Computed properties of Cr8N (P42/mnm)

The starting structure is a guess, made by putting other elements into another crystal's structure, and relaxing or resizing it with learned potentials.

How was it computed?
We optimised the atoms and lattice with plane-wave r2SCAN in our DFT code, keeping the symmetry. We then ran the hybrid HSE06 (our DFT code) on the result. For comparison we relaxed it with PBEsol (our DFT code) and the machine-learned potential SevenNet-l3i5.

Computing times, on virtual CPUs of a shared AMD EPYC server
Method | k-points | One run
r2SCAN (our DFT code) | 4×4×12 | 62 s on 2 CPUs
r2SCAN (VASP) | 4×4×12 | not given
PBEsol (our DFT code) | 4×4×12 | 48 s on 2 CPUs
r2SCAN (our DFT code, second run) | 4×4×12 | 91 s on 1 CPU
OFR2 (VASP) | 4×4×12 | not given
HSE06 (our DFT code) | 4×4×11 | 94 s on 8 CPUs
HSE12 (our DFT code) | 4×4×11 | 1.9 min on 8 CPUs
SevenNet-l3i5 | n/a | under 1 s on 1 CPU
PBEsol+DMFT (w2dynamics) | 12×4×4 | not given
One run is the wall time to compute the 18-atom cell from scratch, at fixed geometry with those k-points, plus any analysis of its bands, orbitals and charges, which differs between methods. DMFT's k-points and times are for primitive cells, which can have fewer atoms, and one run covers its bands and all the iterations of its loop.

The properties listed below are for a state with no moment on Cr. HSE06 tends to make a metal's bands too wide and its moments too large, so a GGA is often nearer to measurement. The density of states is a broadened average over interpolated bands, and can be 20% or more from the value at the Fermi level itself.

Where are the atoms?
data_Cr8N
_symmetry_space_group_name_H-M 'P42/mnm'
_symmetry_Int_Tables_number 136
_cell_length_a 8.28
_cell_length_b 8.28
_cell_length_c 2.838
_cell_angle_alpha 90
_cell_angle_beta 90
_cell_angle_gamma 90
loop_
_atom_site_label
_atom_site_fract_x
_atom_site_fract_y
_atom_site_fract_z
N1 0 0 0
Cr1 0.1589 0.1589 0
Cr2 0.3862 0.3862 0
Cr3 0.1169 0.6292 0

What does the calculation predict?
Property | r2SCAN | HSE06 | PBEsol | SevenNet-l3i5
Formation energy (eV/atom) | 0.151 | n/a | −0.104 | −0.114
Volume per atom (Å³) | 10.81 | n/a | 10.64 | 11.41
Bulk modulus (GPa) | n/a | n/a | 283 | 207
Density of states within 0.4 eV of E_F (states/eV per atom) | 0.88 | 0.56 | 0.98 | n/a
Shear modulus (GPa) | n/a | n/a | 121 | 61
Debye temperature from elasticity (K) | n/a | n/a | 610 | 443
Highest phonon at Γ (cm⁻¹) | n/a | n/a | 749 | 851

It has no band gap in r2SCAN, and the states at the Fermi level are mainly Cr d. It has none in HSE06 or HSE12 either. Dynamical mean-field theory (PBEsol+DMFT in w2dynamics; U = 5.7 eV and J = 0.7 eV on Cr d; a static U of 6 eV on N p) describes the paramagnet at 600 K. Such results depend on U and J, and some true Mott insulators stay metals. The paramagnet is a Fermi liquid. It has a mass enhancement of 1.4 and no large unscreened d moment.

What is known of its stability?
At 0 K, PBEsol finds no imaginary vibration at the zone centre. In r2SCAN it is unstable against its elements.